Relaxed structures: Co2MnNiB2

Shear strain was applied to Co2MnNiB2 between [001] and [100]. The strain is the decrease of the right angle between them, in hundredths of a radian. Indices refer to the conventional cell of the ordered crystal (Fmm2). Only the atoms relaxed in the strained cells.

Co2MnNiB2 (Fmm2), +0.75% shear strain between [001] and [100], spin-polarized, relaxed in r2SCAN:
{"group": "Cm", "cell": {"a": 4.205, "b": 7.228, "c": 4.112, "beta": 120.32}, "sites": [["B", "4b", 0.4944, 0.2499, 0.489], ["Co", "4b", 0.0001, 0.1647, 0.9997], ["Mn", "2a", 0.3391, 0, 0.6796], ["Ni", "2a", 0.172, 0.5, 0.343]]}

Co2MnNiB2 (Fmm2), +0.75% shear strain between [001] and [100], spin-polarized, relaxed in PBEsol:
{"group": "Cm", "cell": {"a": 4.177, "b": 7.149, "c": 4.041, "beta": 120.69}, "sites": [["B", "4b", 0.4983, 0.2497, 0.4965], ["Co", "4b", 0.0007, 0.1649, 0.0014], ["Mn", "2a", 0.3338, 0, 0.6692], ["Ni", "2a", 0.1683, 0.5, 0.3349]]}

Co2MnNiB2 (Fmm2), +0.75% shear strain between [001] and [100], spin-polarized, relaxed in r2SCAN+rVV10:
{"group": "Cm", "cell": {"a": 4.193, "b": 7.211, "c": 4.102, "beta": 120.3}, "sites": [["B", "4b", 0.4945, 0.2499, 0.4893], ["Co", "4b", 0.0001, 0.1644, 0.9997], ["Mn", "2a", 0.3391, 0, 0.6797], ["Ni", "2a", 0.1716, 0.5, 0.3423]]}

Co2MnNiB2 (Fmm2), +0.75% shear strain between [001] and [100], spin-polarized, relaxed in HSE06:
{"group": "Cm", "cell": {"a": 4.241, "b": 7.268, "c": 4.156, "beta": 120.25}, "sites": [["B", "4b", 0.0097, 0.25, 0.5192], ["Co", "4b", 0.001, 0.1667, 0.0025], ["Mn", "2a", 0.1559, 0.5, 0.3104], ["Ni", "2a", 0.3226, 0, 0.6464]]}

Co2MnNiB2 (Fmm2), +1.5% shear strain between [001] and [100], spin-polarized, relaxed in r2SCAN:
{"group": "Cm", "cell": {"a": 4.205, "b": 7.228, "c": 4.098, "beta": 120.0}, "sites": [["B", "4b", 0.4942, 0.2499, 0.489], ["Co", "4b", 0.0003, 0.1647, 0.9997], ["Mn", "2a", 0.3383, 0, 0.6795], ["Ni", "2a", 0.1725, 0.5, 0.343]]}

Co2MnNiB2 (Fmm2), +1.5% shear strain between [001] and [100], spin-polarized, relaxed in PBEsol:
{"group": "Cm", "cell": {"a": 4.177, "b": 7.149, "c": 4.027, "beta": 120.38}, "sites": [["B", "4b", 0.4983, 0.2495, 0.4965], ["Co", "4b", 0.0007, 0.1649, 0.0014], ["Mn", "2a", 0.333, 0, 0.6692], ["Ni", "2a", 0.1691, 0.5, 0.335]]}

Co2MnNiB2 (Fmm2), +1.5% shear strain between [001] and [100], spin-polarized, relaxed in r2SCAN+rVV10:
{"group": "Cm", "cell": {"a": 4.193, "b": 7.211, "c": 4.089, "beta": 119.98}, "sites": [["B", "4b", 0.4944, 0.2499, 0.4893], ["Co", "4b", 0.0004, 0.1644, 0.9997], ["Mn", "2a", 0.3384, 0, 0.6797], ["Ni", "2a", 0.1721, 0.5, 0.3423]]}

Co2MnNiB2 (Fmm2), +1.5% shear strain between [001] and [100], spin-polarized, relaxed in HSE06:
{"group": "Cm", "cell": {"a": 4.241, "b": 7.268, "c": 4.143, "beta": 119.93}, "sites": [["B", "4b", 0.4901, 0.2501, 0.4809], ["Co", "4b", 0.4992, 0.3333, 0.9975], ["Mn", "2a", 0.3434, 0, 0.6896], ["Ni", "2a", 0.1779, 0.5, 0.3536]]}

Co2MnNiB2 (Fmm2), +2.25% shear strain between [001] and [100], spin-polarized, relaxed in r2SCAN:
{"group": "Cm", "cell": {"a": 4.205, "b": 7.228, "c": 4.085, "beta": 119.68}, "sites": [["B", "4b", 0.4941, 0.2498, 0.489], ["Co", "4b", 0.0006, 0.1647, 0.9997], ["Mn", "2a", 0.3376, 0, 0.6795], ["Ni", "2a", 0.173, 0.5, 0.343]]}

Co2MnNiB2 (Fmm2), +2.25% shear strain between [001] and [100], spin-polarized, relaxed in PBEsol:
{"group": "Cm", "cell": {"a": 4.177, "b": 7.149, "c": 4.014, "beta": 120.06}, "sites": [["B", "4b", 0.4983, 0.2492, 0.4965], ["Co", "4b", 0.0007, 0.1648, 0.0014], ["Mn", "2a", 0.3322, 0, 0.6692], ["Ni", "2a", 0.1699, 0.5, 0.335]]}

Co2MnNiB2 (Fmm2), +2.25% shear strain between [001] and [100], spin-polarized, relaxed in r2SCAN+rVV10:
{"group": "Cm", "cell": {"a": 4.193, "b": 7.211, "c": 4.075, "beta": 119.66}, "sites": [["B", "4b", 0.4943, 0.2498, 0.4893], ["Co", "4b", 0.0006, 0.1644, 0.9997], ["Mn", "2a", 0.3377, 0, 0.6797], ["Ni", "2a", 0.1726, 0.5, 0.3423]]}

Co2MnNiB2 (Fmm2), +2.25% shear strain between [001] and [100], spin-polarized, relaxed in HSE06:
{"group": "Cm", "cell": {"a": 4.242, "b": 7.268, "c": 4.129, "beta": 119.61}, "sites": [["B", "4b", 0.49, 0.2501, 0.4809], ["Co", "4b", 0.4995, 0.3333, 0.9976], ["Mn", "2a", 0.3427, 0, 0.6895], ["Ni", "2a", 0.1784, 0.5, 0.3536]]}
